Relaxed structures: PtTe2 on PtSSe

In the stack, the two sheets are strained by up to about 3% to share a cell.

The stack (Pt16S9Se9Te14), relaxed in r2SCAN+rVV10:
48
Lattice="10.6503 0 0 -5.3251 9.2234 0 0 0 23.007" pbc="T T F"
S 0 2.049 6.967
S 3.554 2.048 6.968
S 7.101 2.052 6.968
S -1.775 5.129 6.968
S 1.771 5.122 6.968
S 5.323 5.125 6.968
S -3.549 8.199 6.968
S 0.002 8.195 6.968
S 3.549 8.198 6.968
Pt 0 -0.001 8.217
Pt 7.1 0 8.22
Pt -1.774 3.076 8.219
Pt 1.775 3.073 8.221
Pt 5.325 3.075 8.225
Pt -3.55 6.15 8.223
Pt 0 6.149 8.226
Pt 3.548 6.149 8.221
Pt -1.775 9.221 8.222
Se 1.775 1.017 9.605
Se 5.326 1.028 9.616
Se 8.877 1.031 9.598
Se 0.008 4.095 9.612
Se 3.551 4.098 9.616
Se 7.102 4.101 9.615
Se -1.778 7.172 9.618
Se 1.774 7.179 9.614
Se 5.316 7.172 9.608
Te 8.674 0.603 13.238
Te 1.832 1.936 13.232
Te 5.633 3.243 13.222
Te -1.216 4.567 13.226
Te 2.593 5.878 13.224
Te 6.406 7.197 13.229
Te -0.45 8.512 13.222
Pt 0.311 0.17 14.601
Pt 4.115 1.488 14.6
Pt 7.916 2.806 14.6
Pt 1.071 4.124 14.602
Pt 4.875 5.44 14.599
Pt -1.972 6.758 14.604
Pt 1.831 8.075 14.603
Te 6.396 1.048 15.978
Te -0.451 2.367 15.978
Te 3.353 3.684 15.976
Te 7.157 5.002 15.978
Te 0.31 6.319 15.982
Te 4.114 7.636 15.977
Te -2.732 8.954 15.979
